Relaxed structures from a DFT study of interstitial He at the I2 stacking fault on (0001) in InN (P63mc)

They can include metastable forms and reference structures, such as a clean host or a free molecule. Learned potentials proposed many of the starting structures, and made any amorphous part.

A guest at one site (HeIn96N96), relaxed in r2SCAN:
193
Lattice="10.6427 -6.1446 0 0 12.2892 0 -1.7738 -1.0241 22.9259" pbc="T T T"
N 5.321 -3.073 2.149
N 8.868 -3.071 2.148
N 0 -0.001 2.149
N 3.549 -0.002 2.147
N 7.095 -0.001 2.149
N 1.774 3.074 2.147
N 5.321 3.071 2.149
N 8.867 3.07 2.148
N 0 6.144 2.149
N 3.547 6.144 2.149
N 7.093 6.143 2.148
N 1.775 9.215 2.148
In 8.866 -5.12 2.837
In 3.548 -2.049 2.842
In 7.094 -2.049 2.843
In 1.776 1.025 2.837
In 5.322 1.024 2.843
In 8.869 1.023 2.843
In 0 4.096 2.842
In 3.548 4.096 2.843
In 7.095 4.095 2.842
In 1.774 7.167 2.843
In 5.32 7.168 2.843
In 0 10.238 2.837
N 8.864 -5.118 5.002
N 3.548 -2.049 5.01
N 7.094 -2.048 5.011
N 1.779 1.026 5.002
N 5.322 1.024 5.01
N 8.869 1.022 5.01
N 0 4.096 5.01
N 3.549 4.096 5.01
N 7.094 4.095 5.01
N 1.774 7.166 5.01
N 5.32 7.169 5.01
N 0 10.234 5.002
In 5.321 -3.073 5.705
In 8.868 -3.072 5.701
In 0 -0.001 5.681
In 3.548 -0.001 5.701
In 7.095 -0.001 5.705
In 1.774 3.072 5.701
In 5.321 3.072 5.705
In 8.868 3.071 5.701
In 0 6.144 5.705
In 3.547 6.144 5.705
In 7.094 6.144 5.701
In 1.774 9.215 5.701
N 0 -0.001 7.828
N 5.321 -3.073 7.873
N 8.866 -3.067 7.87
N 3.554 -0.002 7.87
N 7.095 -0.001 7.872
N 1.776 3.078 7.87
N 5.322 3.072 7.873
N 8.864 3.066 7.87
N 0 6.143 7.873
N 3.548 6.144 7.872
N 7.088 6.143 7.87
N 1.778 9.211 7.87
In 8.854 -5.113 8.558
In 3.547 -2.049 8.571
In 7.092 -2.047 8.573
In 1.788 1.032 8.559
In 5.325 1.025 8.573
In 8.868 1.019 8.573
In 0 4.095 8.571
In 3.551 4.098 8.573
In 7.095 4.096 8.571
In 1.774 7.164 8.573
In 5.318 7.169 8.573
In 0 10.224 8.558
He 0 -0.001 10.033
N 3.553 -2.052 10.745
N 7.089 -2.043 10.745
N 5.33 1.026 10.746
N 8.867 1.015 10.746
N 0 4.102 10.745
N 3.554 4.102 10.746
N 7.09 4.093 10.745
N 1.776 7.16 10.746
N 5.313 7.171 10.745
N 8.835 -5.102 10.761
N 1.808 1.043 10.761
N 0 10.201 10.761
In 7.078 -4.087 11.457
In 1.789 -1.034 11.465
In 5.321 -1.019 11.45
In 8.864 -1.028 11.451
In 7.1 2.045 11.451
In 0 2.066 11.465
In 3.565 2.058 11.457
In 1.778 5.117 11.451
In 5.322 5.126 11.451
In 8.853 5.11 11.465
In 0 8.172 11.457
In 3.542 8.19 11.451
N 7.088 -4.093 13.632
N 1.776 -1.026 13.634
N 5.32 -1.023 13.625
N 8.868 -1.027 13.625
N 0 2.05 13.634
N 7.097 2.048 13.625
N 3.554 2.052 13.632
N 1.775 5.118 13.625
N 5.323 5.122 13.625
N 8.867 5.119 13.634
N 0 8.184 13.633
N 3.545 8.192 13.625
In 5.315 -3.07 14.328
In 8.864 -3.073 14.329
In 0 -0.001 14.327
In 3.55 0.003 14.328
In 7.095 -0.001 14.325
In 1.778 3.072 14.329
In 5.327 3.075 14.328
In 8.871 3.068 14.329
In 0 6.137 14.328
In 3.547 6.144 14.325
In 7.093 6.148 14.329
In 1.771 9.212 14.329
N 5.319 -3.072 16.495
N 8.868 -3.073 16.495
N 0 -0.001 16.493
N 3.547 0 16.495
N 7.095 -0.001 16.492
N 1.774 3.071 16.495
N 5.323 3.073 16.495
N 8.869 3.071 16.495
N 0 6.142 16.495
N 3.547 6.144 16.492
N 7.095 6.145 16.495
N 1.773 9.216 16.495
In 7.093 -4.096 17.187
In 1.773 -1.025 17.186
In 5.321 -1.024 17.188
In 8.868 -1.025 17.188
In 0 2.048 17.186
In 3.549 2.048 17.187
In 7.096 2.047 17.188
In 1.774 5.12 17.188
In 5.321 5.121 17.188
In 8.869 5.12 17.187
In 0 8.19 17.187
In 3.547 8.192 17.188
N 7.094 -4.097 19.355
N 1.774 -1.025 19.354
N 5.321 -1.024 19.355
N 8.868 -1.025 19.355
N 0 2.048 19.354
N 3.548 2.048 19.354
N 7.095 2.047 19.355
N 1.774 5.12 19.355
N 5.321 5.12 19.355
N 8.869 5.12 19.354
N 0 8.192 19.355
N 3.547 8.192 19.354
In 5.32 -3.073 20.047
In 8.868 -3.073 20.047
In 0 -0.001 20.047
In 3.547 0 20.047
In 7.095 -0.001 20.048
In 1.774 3.071 20.047
In 5.321 3.072 20.047
In 8.869 3.072 20.047
In 0 6.143 20.047
In 3.547 6.144 20.048
In 7.095 6.144 20.047
In 1.773 9.216 20.047
N 5.32 -3.073 22.214
N 8.868 -3.073 22.214
N 0 -0.001 22.215
N 3.548 -0.001 22.214
N 7.095 -0.001 22.215
N 1.774 3.072 22.214
N 5.321 3.071 22.214
N 8.869 3.071 22.215
N 0 6.143 22.214
N 3.547 6.144 22.215
N 7.094 6.144 22.215
N 1.774 9.216 22.214
In 7.095 -4.096 22.906
In 1.774 -1.025 22.906
In 5.321 -1.025 22.908
In 8.869 -1.025 22.908
In 0 2.048 22.906
In 3.547 2.047 22.907
In 7.094 2.047 22.907
In 1.773 5.12 22.908
In 5.32 5.119 22.907
In 8.869 5.12 22.907
In 0 8.191 22.906
In 3.547 8.192 22.908

A guest at one site (HeIn96N96), relaxed in r2SCAN:
193
Lattice="10.6427 -6.1446 0 0 12.2892 0 -1.7738 -1.0241 22.9259" pbc="T T T"
N 1.773 3.072 2.15
N 5.321 -3.072 2.15
N 8.868 -3.073 2.151
N -0.001 0 2.151
N 3.547 0 2.152
N 7.095 -0.001 2.152
N 5.321 3.071 2.151
N 8.869 3.072 2.15
N 0 6.144 2.152
N 3.547 6.144 2.151
N 7.095 6.144 2.152
N 1.773 9.217 2.152
In 8.868 -5.121 2.845
In 3.548 -2.048 2.844
In 7.095 -2.049 2.844
In 1.773 1.024 2.843
In 5.321 1.024 2.844
In 8.869 1.024 2.844
In 0 4.096 2.843
In 3.547 4.096 2.843
In 7.095 4.095 2.843
In 1.773 7.169 2.844
In 5.32 7.169 2.843
In -0.001 10.241 2.844
N 8.867 -5.122 5.013
N 7.095 -2.05 5.011
N 3.549 -2.048 5.011
N 1.773 1.024 5.011
N 5.322 1.023 5.012
N 8.87 1.025 5.011
N 0 4.096 5.01
N 3.547 4.096 5.01
N 7.095 4.094 5.01
N 1.773 7.17 5.012
N 5.319 7.169 5.01
N -0.002 10.242 5.011
In 5.321 -3.073 5.706
In 8.869 -3.072 5.704
In 0 0 5.704
In 3.547 0 5.704
In 7.098 -0.002 5.701
In 1.773 3.072 5.707
In 5.32 3.072 5.704
In 8.868 3.072 5.706
In 0 6.143 5.704
In 3.547 6.143 5.704
In 7.091 6.142 5.701
In 1.773 9.22 5.701
N 5.321 -3.073 7.875
N 8.87 -3.075 7.871
N -0.002 0.002 7.871
N 3.549 0.002 7.871
N 7.104 -0.006 7.868
N 1.773 3.072 7.872
N 5.32 3.07 7.871
N 8.869 3.072 7.874
N 0.002 6.144 7.871
N 3.545 6.144 7.871
N 7.085 6.139 7.868
N 1.773 9.228 7.868
In 8.859 -5.126 8.552
In 7.098 -2.052 8.57
In 3.549 -2.044 8.57
In 1.773 1.024 8.575
In 5.331 1.018 8.552
In 8.873 1.023 8.57
In 0 4.096 8.575
In 3.547 4.096 8.575
In 7.092 4.093 8.57
In 1.773 7.179 8.552
In 5.316 7.167 8.57
In -0.002 10.245 8.57
N 8.829 -5.144 10.726
N 7.103 -2.056 10.744
N 3.55 -2.038 10.744
N 1.773 1.029 10.745
N 5.361 1.001 10.727
N 8.879 1.021 10.744
N 0.004 4.094 10.745
N 3.543 4.094 10.745
N 7.087 4.089 10.744
N 1.773 7.215 10.726
N 5.311 7.166 10.744
N -0.003 10.251 10.744
In 1.773 -1.014 11.447
In 8.878 -1.029 11.447
In -0.062 2.012 11.422
In 3.609 2.013 11.422
In 5.312 5.115 11.447
In 1.773 5.191 11.422
In 7.078 -4.1 11.451
In 5.333 -1.038 11.451
In 7.112 2.044 11.451
In 8.857 5.107 11.451
In -0.006 8.209 11.451
In 3.553 8.209 11.451
He 1.773 3.072 12.169
N 7.094 -4.097 13.623
N 1.773 -1.022 13.624
N 5.322 -1.025 13.623
N 8.87 -1.025 13.624
N 7.096 2.047 13.623
N 0.004 2.05 13.62
N 3.543 2.051 13.62
N 1.773 5.115 13.62
N 5.319 5.119 13.624
N 8.867 5.12 13.623
N 0 8.194 13.624
N 3.547 8.194 13.623
In 5.321 -3.073 14.326
In 8.873 -3.077 14.322
In -0.002 0.006 14.322
In 3.549 0.006 14.322
In 7.098 -0.002 14.323
In 5.316 3.068 14.322
In 8.868 3.072 14.326
In 0.006 6.142 14.322
In 3.541 6.143 14.322
In 7.091 6.142 14.323
In 1.773 9.221 14.323
In 1.773 3.072 14.405
N 5.321 -3.073 16.492
N 8.868 -3.073 16.493
N -0.001 0 16.492
N 3.547 0 16.492
N 7.095 0 16.491
N 1.773 3.072 16.547
N 5.321 3.072 16.493
N 8.868 3.072 16.492
N -0.001 6.144 16.492
N 3.547 6.144 16.493
N 7.094 6.144 16.491
N 1.773 9.217 16.491
In 7.094 -4.097 17.185
In 1.773 -1.024 17.185
In 5.321 -1.025 17.185
In 8.868 -1.024 17.186
In -0.012 2.041 17.202
In 3.559 2.041 17.202
In 7.095 2.048 17.185
In 1.773 5.134 17.202
In 5.321 5.12 17.186
In 8.868 5.12 17.185
In -0.001 8.193 17.185
In 3.547 8.193 17.185
N 7.094 -4.097 19.353
N 1.773 -1.025 19.354
N 5.321 -1.025 19.353
N 8.868 -1.024 19.354
N -0.003 2.046 19.366
N 3.55 2.046 19.366
N 7.095 2.048 19.354
N 1.773 5.123 19.366
N 5.321 5.12 19.354
N 8.868 5.12 19.353
N -0.001 8.193 19.353
N 3.547 8.193 19.354
In 5.321 -3.073 20.047
In 7.094 0 20.047
In 1.773 3.072 20.049
In 8.868 3.072 20.047
In 7.095 6.144 20.047
In 1.773 9.216 20.047
In 8.865 -3.071 20.052
In -0.001 -0.004 20.052
In 3.547 -0.004 20.052
In 5.324 3.073 20.052
In -0.003 6.146 20.052
In 3.55 6.146 20.052
N 5.321 -3.073 22.215
N 8.867 -3.072 22.218
N -0.001 -0.002 22.218
N 3.547 -0.002 22.218
N 7.094 0 22.215
N 1.773 3.072 22.217
N 5.321 3.072 22.218
N 8.868 3.072 22.215
N -0.002 6.145 22.218
N 3.548 6.145 22.218
N 7.095 6.144 22.215
N 1.773 9.216 22.215
In 7.094 -4.097 22.91
In 1.773 -1.025 22.911
In 5.322 -1.025 22.91
In 8.868 -1.024 22.911
In -0.001 2.048 22.908
In 3.547 2.048 22.909
In 7.095 2.047 22.909
In 1.773 5.12 22.909
In 5.322 5.121 22.911
In 8.868 5.12 22.91
In -0.001 8.193 22.91
In 3.547 8.193 22.909

A guest at one site (HeIn96N96), relaxed in r2SCAN:
193
Lattice="10.6427 -6.1446 0 0 12.2892 0 -1.7738 -1.0241 22.9259" pbc="T T T"
N 5.321 -3.072 2.154
N 8.868 -3.072 2.154
N 0 0 2.151
N 3.547 0 2.151
N 7.094 0 2.152
N 1.773 3.072 2.151
N 5.32 3.072 2.151
N 8.868 3.072 2.154
N -0.001 6.145 2.154
N 3.547 6.145 2.152
N 7.094 6.144 2.154
N 1.773 9.217 2.154
In 8.868 -5.121 2.845
In 3.547 -2.047 2.846
In 7.094 -2.048 2.846
In 1.773 1.024 2.845
In 5.32 1.024 2.845
In 8.868 1.024 2.846
In 0 4.096 2.846
In 3.547 4.096 2.845
In 7.094 4.096 2.847
In 1.773 7.169 2.846
In 5.32 7.169 2.846
In -0.001 10.242 2.845
N 8.868 -5.121 5.013
N 3.547 -2.047 5.013
N 7.094 -2.048 5.014
N 1.773 1.024 5.012
N 5.32 1.024 5.013
N 8.868 1.024 5.014
N 0 4.096 5.013
N 3.546 4.097 5.013
N 7.094 4.096 5.015
N 1.773 7.169 5.014
N 5.32 7.169 5.014
N -0.001 10.242 5.013
In 5.32 -3.072 5.707
In 8.869 -3.073 5.705
In 0 0 5.707
In 3.547 0.001 5.707
In 7.094 0.001 5.707
In 1.773 3.072 5.707
In 5.32 3.072 5.705
In 8.869 3.072 5.707
In -0.001 6.144 5.707
In 3.547 6.144 5.707
In 7.095 6.145 5.707
In 1.773 9.218 5.705
N 5.32 -3.072 7.875
N 8.87 -3.073 7.872
N 0 0.001 7.874
N 3.546 0.001 7.874
N 7.094 0.001 7.875
N 1.773 3.072 7.874
N 5.319 3.072 7.872
N 8.869 3.073 7.875
N -0.001 6.144 7.875
N 3.547 6.144 7.875
N 7.095 6.145 7.875
N 1.773 9.219 7.872
In 8.87 -5.12 8.571
In 3.546 -2.047 8.571
In 7.097 -2.049 8.567
In 1.773 1.024 8.575
In 5.319 1.025 8.571
In 8.868 1.024 8.572
In 0 4.095 8.571
In 3.547 4.095 8.571
In 7.092 4.095 8.567
In 1.773 7.171 8.567
In 5.321 7.169 8.572
In 0 10.242 8.571
N 8.871 -5.121 10.745
N 7.102 -2.052 10.74
N 3.547 -2.045 10.745
N 1.773 1.024 10.747
N 5.318 1.023 10.745
N 8.868 1.024 10.746
N 0.001 4.095 10.745
N 3.545 4.095 10.745
N 7.087 4.092 10.74
N 1.773 7.178 10.74
N 5.321 7.169 10.746
N 0 10.244 10.745
In 7.097 -4.099 11.448
In 5.329 -1.028 11.434
In 8.872 -1.024 11.448
In 7.092 2.046 11.448
In 1.773 5.13 11.434
In 5.317 5.12 11.448
In 8.86 5.116 11.434
In -0.002 8.197 11.448
In 3.548 8.196 11.448
In 1.773 -1.022 11.456
In 0.001 2.048 11.456
In 3.545 2.048 11.456
N 7.101 -4.103 13.622
N 1.773 -1.015 13.631
N 5.351 -1.042 13.606
N 8.877 -1.026 13.622
N 0.007 2.044 13.631
N 3.539 2.044 13.631
N 7.088 2.042 13.622
N 5.311 5.119 13.622
N 8.837 5.103 13.606
N 1.773 5.157 13.606
N -0.004 8.202 13.622
N 3.549 8.202 13.622
In 5.33 -3.081 14.326
In 8.874 -3.075 14.322
In -0.049 -0.027 14.303
In 3.594 -0.027 14.302
In 7.107 -0.004 14.326
In 1.773 3.128 14.302
In 5.314 3.069 14.322
In 8.858 3.063 14.326
In 7.081 6.141 14.326
In -0.004 6.158 14.326
In 3.55 6.158 14.326
In 1.773 9.224 14.322
He 1.773 1.024 15.378
N 5.325 -3.075 16.492
N 8.865 -3.07 16.491
N -0.026 -0.014 16.491
N 3.571 -0.014 16.491
N 7.099 -0.002 16.492
N 1.773 3.101 16.491
N 5.323 3.074 16.491
N 8.863 3.069 16.492
N 7.089 6.142 16.492
N -0.001 6.151 16.492
N 3.547 6.151 16.492
N 1.773 9.214 16.491
In 7.096 -4.1 17.188
In 1.773 -1.029 17.183
In 5.33 -1.029 17.195
In 8.872 -1.024 17.188
In 7.092 2.045 17.188
In -0.006 2.051 17.184
In 3.551 2.051 17.184
In 1.773 5.131 17.195
In 5.316 5.121 17.188
In 8.859 5.115 17.195
In -0.003 8.196 17.187
In 3.549 8.196 17.188
N 7.095 -4.098 19.356
N 1.773 -1.024 19.351
N 5.325 -1.026 19.362
N 8.87 -1.024 19.356
N -0.001 2.048 19.352
N 3.546 2.048 19.352
N 7.093 2.047 19.356
N 1.773 5.126 19.362
N 5.318 5.121 19.356
N 8.864 5.118 19.363
N -0.002 8.195 19.356
N 3.548 8.195 19.356
In 8.868 -3.073 20.049
In -0.002 -0.001 20.045
In 3.548 -0.001 20.045
In 1.773 3.074 20.045
In 5.32 3.072 20.049
In 1.773 9.217 20.049
In 5.322 -3.074 20.052
In 7.097 -0.001 20.052
In 8.866 3.07 20.052
In -0.002 6.147 20.052
In 3.547 6.147 20.052
In 7.092 6.144 20.052
N 5.321 -3.073 22.219
N 8.868 -3.072 22.217
N -0.001 0 22.214
N 3.547 0 22.214
N 7.095 0 22.219
N 1.773 3.072 22.214
N 5.32 3.072 22.217
N 8.867 3.071 22.219
N -0.002 6.145 22.219
N 3.547 6.145 22.219
N 7.093 6.145 22.219
N 1.773 9.217 22.217
In 7.095 -4.096 22.912
In 1.773 -1.023 22.908
In 5.32 -1.024 22.909
In 8.868 -1.024 22.912
In 0 2.048 22.909
In 3.546 2.048 22.909
In 7.093 2.048 22.912
In 1.773 5.12 22.909
In 5.32 5.12 22.912
In 8.868 5.121 22.909
In -0.001 8.193 22.912
In 3.546 8.193 22.912

A guest at one site (HeIn96N96), relaxed in r2SCAN:
193
Lattice="10.6427 -6.1446 0 0 12.2892 0 -1.7738 -1.0241 22.9259" pbc="T T T"
N 3.548 0.001 2.148
N 1.774 3.073 2.148
N 5.321 3.073 2.148
N 5.322 -3.07 2.153
N 8.87 -3.074 2.153
N -0.004 -0.002 2.159
N 7.1 -0.002 2.159
N 8.868 3.071 2.153
N 0.002 6.145 2.153
N 3.548 6.15 2.159
N 7.093 6.145 2.153
N 1.773 9.219 2.152
In 8.867 -5.121 2.849
In 3.548 -2.047 2.845
In 7.097 -2.05 2.849
In 1.773 1.024 2.842
In 5.323 1.024 2.842
In 8.872 1.024 2.849
In 0.001 4.096 2.846
In 3.548 4.098 2.842
In 7.095 4.096 2.845
In 1.773 7.172 2.849
In 5.322 7.171 2.849
In -0.002 10.24 2.849
N 8.868 -5.12 5.016
N 3.548 -2.048 5.013
N 7.096 -2.049 5.016
N 1.774 1.024 5.01
N 5.321 1.024 5.01
N 8.87 1.024 5.016
N 0 4.096 5.013
N 3.548 4.096 5.011
N 7.095 4.096 5.013
N 1.773 7.17 5.016
N 5.322 7.17 5.016
N 0 10.24 5.016
In 5.321 -3.071 5.709
In 8.87 -3.072 5.709
In 0.001 0.001 5.706
In 3.548 0.001 5.705
In 7.095 0.001 5.706
In 1.775 3.072 5.706
In 5.321 3.072 5.706
In 8.869 3.073 5.709
In 0 6.144 5.709
In 3.548 6.144 5.706
In 7.095 6.144 5.709
In 1.774 9.218 5.709
N 5.321 -3.072 7.876
N 8.869 -3.072 7.876
N 0.001 0 7.874
N 3.547 0.001 7.873
N 7.095 0.001 7.874
N 1.774 3.072 7.873
N 5.322 3.072 7.874
N 8.869 3.073 7.876
N 0 6.144 7.876
N 3.548 6.144 7.874
N 7.096 6.145 7.876
N 1.774 9.217 7.876
In 8.87 -5.121 8.571
In 3.547 -2.047 8.572
In 7.095 -2.047 8.571
In 1.774 1.024 8.571
In 5.321 1.024 8.571
In 8.869 1.024 8.571
In 0.001 4.096 8.572
In 3.548 4.096 8.571
In 7.095 4.096 8.571
In 1.774 7.168 8.571
In 5.321 7.169 8.571
In 0 10.242 8.571
N 8.87 -5.12 10.745
N 3.547 -2.047 10.745
N 7.094 -2.047 10.744
N 1.774 1.024 10.745
N 5.32 1.024 10.744
N 8.869 1.024 10.744
N 0 4.096 10.745
N 3.547 4.096 10.744
N 7.096 4.097 10.745
N 1.774 7.168 10.744
N 5.321 7.169 10.744
N 0 10.242 10.745
In 7.095 -4.096 11.446
In 1.773 -1.023 11.449
In 5.32 -1.023 11.448
In 8.869 -1.025 11.446
In 0 2.048 11.449
In 3.547 2.048 11.449
In 7.094 2.048 11.446
In 1.774 5.12 11.448
In 5.321 5.12 11.446
In 8.869 5.121 11.448
In 0 8.193 11.446
In 3.547 8.193 11.446
N 7.096 -4.096 13.619
N 1.773 -1.023 13.623
N 5.32 -1.023 13.623
N 8.869 -1.025 13.619
N 0 2.048 13.623
N 3.546 2.048 13.623
N 7.093 2.048 13.619
N 1.773 5.12 13.622
N 5.32 5.119 13.619
N 8.869 5.121 13.623
N 0 8.194 13.619
N 3.546 8.194 13.619
In 5.321 -3.074 14.317
In 8.869 -3.073 14.322
In 0 0 14.326
In 3.546 0 14.326
In 7.096 0 14.317
In 1.773 3.072 14.325
In 5.32 3.072 14.322
In 8.867 3.071 14.317
In -0.002 6.146 14.317
In 3.548 6.146 14.317
In 7.093 6.145 14.317
In 1.773 9.218 14.322
N 5.323 -3.076 16.484
N 8.87 -3.073 16.489
N -0.003 -0.001 16.495
N 3.549 -0.001 16.495
N 7.099 0 16.484
N 1.773 3.074 16.495
N 5.319 3.072 16.489
N 8.866 3.068 16.484
N -0.003 6.149 16.484
N 3.549 6.149 16.484
N 7.089 6.145 16.484
N 1.773 9.219 16.489
In 7.096 -4.098 17.182
In 1.773 -1.024 17.192
In 5.329 -1.029 17.169
In 8.871 -1.024 17.182
In -0.001 2.048 17.192
In 3.547 2.048 17.192
In 7.093 2.046 17.182
In 1.773 5.13 17.168
In 5.318 5.12 17.182
In 8.86 5.116 17.169
In -0.002 8.196 17.182
In 3.548 8.196 17.182
N 7.101 -4.103 19.35
N 5.353 -1.042 19.335
N 8.878 -1.026 19.35
N 7.088 2.042 19.35
N 5.312 5.119 19.35
N 8.837 5.103 19.335
N 1.773 5.157 19.335
N -0.003 8.202 19.35
N 3.55 8.202 19.35
N 1.773 -1.015 19.361
N 0.007 2.044 19.361
N 3.539 2.044 19.361
In 5.331 -3.081 20.048
In 8.874 -3.075 20.045
In -0.048 -0.027 20.025
In 3.595 -0.027 20.025
In 7.108 -0.004 20.048
In 1.773 3.127 20.024
In 5.315 3.069 20.045
In 8.859 3.063 20.048
In 7.082 6.141 20.048
In -0.003 6.158 20.048
In 3.55 6.158 20.048
In 1.773 9.224 20.045
He 1.774 1.025 21.103
N 5.326 -3.075 22.215
N 8.866 -3.07 22.214
N -0.025 -0.014 22.214
N 3.572 -0.014 22.214
N 7.1 -0.002 22.215
N 1.774 3.101 22.214
N 5.324 3.074 22.214
N 8.864 3.069 22.215
N 7.09 6.142 22.215
N -0.001 6.151 22.215
N 3.548 6.151 22.215
N 1.774 9.214 22.213
In 3.55 -4.093 22.91
In 7.097 -4.1 22.91
In 1.774 -1.029 22.906
In 5.331 -1.029 22.918
In 7.093 2.045 22.91
In -0.005 2.051 22.906
In 3.552 2.052 22.906
In -1.77 5.121 22.91
In 1.774 5.132 22.918
In 5.317 5.121 22.91
In 8.859 5.116 22.918
In -0.002 8.197 22.91

A guest at one site (HeIn96N96), relaxed in r2SCAN:
193
Lattice="10.6427 -6.1446 0 0 12.2892 0 -1.7738 -1.0241 22.9259" pbc="T T T"
N 5.32 -3.071 2.147
N 8.869 -3.073 2.147
N 8.867 3.072 2.146
N 0 6.143 2.147
N 7.094 6.143 2.146
N 1.774 9.218 2.147
N 0 0 2.151
N 3.547 0.001 2.151
N 7.094 0 2.151
N 1.774 3.072 2.151
N 5.32 3.071 2.151
N 3.547 6.144 2.151
In 8.866 -5.12 2.839
In 7.095 -2.05 2.839
In 3.547 -2.048 2.843
In 1.773 1.024 2.847
In 5.32 1.024 2.847
In 8.87 1.024 2.838
In 0 4.096 2.843
In 3.547 4.096 2.847
In 7.094 4.096 2.842
In 1.772 7.17 2.839
In 5.322 7.17 2.838
In -0.002 10.239 2.839
N 8.863 -5.121 5.006
N 7.097 -2.053 5.006
N 3.547 -2.049 5.009
N 1.77 1.022 5.016
N 5.323 1.022 5.016
N 8.874 1.024 5.005
N -0.001 4.096 5.009
N 3.547 4.099 5.016
N 7.095 4.096 5.008
N 1.77 7.173 5.006
N 5.324 7.173 5.005
N -0.003 10.236 5.006
In 5.321 -3.07 5.703
In 8.871 -3.075 5.703
In -0.01 -0.006 5.688
In 3.547 -0.002 5.712
In 7.104 -0.006 5.688
In 1.772 3.073 5.712
In 5.322 3.073 5.712
In 8.866 3.07 5.703
In 0.002 6.143 5.703
In 7.091 6.143 5.703
In 3.547 6.155 5.688
In 1.773 9.22 5.703
N 5.324 -3.062 7.871
N 8.876 -3.08 7.871
N -0.04 -0.023 7.856
N 3.547 0.005 7.876
N 7.134 -0.023 7.856
N 1.778 3.069 7.876
N 5.316 3.069 7.876
N 8.861 3.065 7.871
N 0.01 6.142 7.871
N 7.084 6.142 7.871
N 3.547 6.19 7.856
N 1.77 9.227 7.871
In 1.712 0.989 8.545
In 5.381 0.989 8.545
In 3.547 4.166 8.545
In 8.851 -5.124 8.574
In 7.106 -2.062 8.574
In 3.547 -2.039 8.57
In 8.885 1.021 8.574
In 0.007 4.091 8.57
In 7.086 4.091 8.57
In 1.767 7.185 8.574
In 5.327 7.185 8.574
In -0.012 10.227 8.574
He 3.547 2.048 9.299
N 8.867 -5.121 10.746
N 3.547 -2.048 10.746
N 7.095 -2.049 10.746
N 1.777 1.026 10.744
N 5.317 1.026 10.744
N 8.869 1.023 10.746
N 0 4.096 10.746
N 3.547 4.092 10.744
N 7.094 4.096 10.746
N 1.773 7.169 10.746
N 5.321 7.169 10.746
N -0.002 10.24 10.746
In 1.772 -1.019 11.447
In 5.321 -1.019 11.448
In 8.871 -1.026 11.449
In 0.004 2.045 11.447
In 7.09 2.045 11.448
In 1.778 5.118 11.448
In 5.316 5.118 11.448
In 8.866 5.119 11.449
In 3.547 8.195 11.449
In 7.094 -4.097 11.452
In 3.547 2.048 11.532
In -0.001 8.192 11.452
N 7.094 -4.097 13.624
N 1.773 -1.025 13.624
N 5.32 -1.025 13.624
N 8.867 -1.024 13.623
N -0.001 2.049 13.624
N 7.094 2.049 13.624
N 1.772 5.12 13.624
N 5.321 5.12 13.625
N 8.869 5.121 13.623
N -0.001 8.192 13.624
N 3.547 8.191 13.623
N 3.547 2.048 13.679
In 5.32 -3.074 14.323
In 8.867 -3.072 14.323
In 0 0 14.324
In 3.547 -0.014 14.34
In 7.093 0 14.324
In 1.761 3.079 14.34
In 5.332 3.079 14.34
In 8.869 3.072 14.323
In -0.002 6.144 14.323
In 3.547 6.143 14.324
In 7.095 6.144 14.323
In 1.773 9.216 14.323
N 5.32 -3.073 16.491
N 8.868 -3.073 16.491
N -0.001 0 16.492
N 3.546 -0.004 16.503
N 7.094 0 16.492
N 1.77 3.073 16.503
N 5.323 3.073 16.503
N 8.868 3.072 16.491
N -0.001 6.144 16.491
N 3.546 6.144 16.492
N 7.094 6.144 16.491
N 1.773 9.216 16.491
In 7.094 -4.097 17.185
In 1.77 -1.026 17.189
In 5.323 -1.026 17.189
In 8.868 -1.025 17.185
In -0.004 2.046 17.189
In 3.546 2.048 17.187
In 7.097 2.047 17.19
In 1.772 5.123 17.189
In 5.321 5.123 17.19
In 8.868 5.12 17.185
In -0.001 8.192 17.185
In 3.547 8.193 17.185
N 7.094 -4.097 19.353
N 1.772 -1.025 19.356
N 5.321 -1.025 19.356
N 8.868 -1.025 19.353
N -0.001 2.047 19.356
N 3.546 2.048 19.355
N 7.095 2.047 19.356
N 1.773 5.121 19.356
N 5.321 5.121 19.356
N 8.868 5.12 19.353
N -0.001 8.193 19.353
N 3.547 8.193 19.353
In 5.321 -3.073 20.047
In 8.868 -3.073 20.047
In -0.002 -0.001 20.049
In 3.546 0 20.047
In 7.095 -0.001 20.048
In 1.773 3.072 20.047
In 5.32 3.072 20.046
In 8.869 3.073 20.047
In -0.001 6.145 20.047
In 3.546 6.145 20.048
In 7.095 6.144 20.047
In 1.773 9.216 20.047
N 5.321 -3.072 22.214
N 8.869 -3.073 22.214
N -0.001 0 22.216
N 3.546 0 22.215
N 7.094 -0.001 22.215
N 1.773 3.072 22.215
N 5.319 3.071 22.214
N 8.868 3.073 22.214
N -0.001 6.144 22.214
N 3.546 6.144 22.215
N 7.095 6.144 22.214
N 1.773 9.217 22.214
In 7.095 -4.097 22.906
In 1.773 -1.024 22.909
In 5.32 -1.024 22.908
In 8.868 -1.025 22.906
In 0 2.048 22.909
In 3.546 2.048 22.909
In 7.094 2.048 22.905
In 1.773 5.119 22.908
In 5.32 5.12 22.905
In 8.869 5.12 22.909
In -0.001 8.193 22.906
In 3.546 8.193 22.906
